Relaxed surfaces of Pb3Sn4In2Ge10Ni10 (Amm2)

Miller indices refer to the conventional cell with roughly a = 3.5 Å, b = 58.1 Å, c = 5.2 Å. A slab's termination, or an adsorbate's site, needn't be the most stable one. Unless it was free, the lattice is the bulk crystal's, which may come from another functional.

A (010) slab (10 Ge, 2 In, 10 Ni, 3 Pb and 4 Sn atoms), relaxed in PBEsol with the first 23 atoms held:
29
Lattice="3.4314 0 0 0 5.1792 0 0 0 42.0075" pbc="T T F"
Pb 1.716 3.911 12.181
Sn 0 1.282 13.697
In 1.716 4.013 15.34
Ge 0 1.15 16.574
Ni 1.716 2.559 17.418
Ni 1.716 0.029 17.891
Ge 0 3.665 18.574
Ge 1.716 1.627 19.609
Ni 0 0.083 20.248
Ni 0 2.664 20.91
Ge 1.716 4.233 21.516
Ge 0 1.025 22.539
Ni 1.716 2.596 23.153
Ni 1.716 0.007 23.825
Ge 0 3.614 24.439
Ge 1.716 1.643 25.462
Ni 0 0.074 26.068
Ni 0 2.673 26.73
Ge 1.716 4.216 27.369
Ge 0 1.076 28.404
Ni 1.716 2.619 29.087
Ni 1.716 5.148 29.56
Ge 0 3.74 30.404
Sn 0 1.413 7.538
Pb 1.716 3.998 8.756
Sn 0 1.375 10.554
In 1.716 1.431 31.572
Sn 0 3.765 33.277
Pb 1.716 1.262 34.537

A (010) slab (10 Ge, 2 In, 10 Ni, 3 Pb and 4 Sn atoms), relaxed in PBEsol with the first 21 atoms held:
29
Lattice="3.4314 0 0 0 5.1792 0 0 0 42.2489" pbc="T T F"
Ge 0 3.665 12.087
Ge 1.716 1.627 13.122
Ni 0 0.083 13.761
Ni 0 2.664 14.423
Ge 1.716 4.233 15.029
Ge 0 1.025 16.051
Ni 1.716 2.596 16.666
Ni 1.716 0.007 17.338
Ge 0 3.614 17.952
Ge 1.716 1.643 18.975
Ni 0 0.074 19.581
Ni 0 2.673 20.243
Ge 1.716 4.216 20.882
Ge 0 1.076 21.917
Ni 1.716 2.619 22.6
Ni 1.716 5.148 23.073
Ge 0 3.74 23.917
In 1.716 1.424 25.151
Sn 0 3.871 26.794
Pb 1.716 1.322 28.31
Sn 0 3.939 30.068
Sn 0 0.734 7.347
In 1.716 3.748 8.716
Ge 0 1.109 10.07
Ni 1.716 2.548 10.944
Ni 1.716 0.023 11.437
Pb 1.716 1.305 31.549
Sn 0 3.902 33.291
Pb 1.716 1.298 34.69
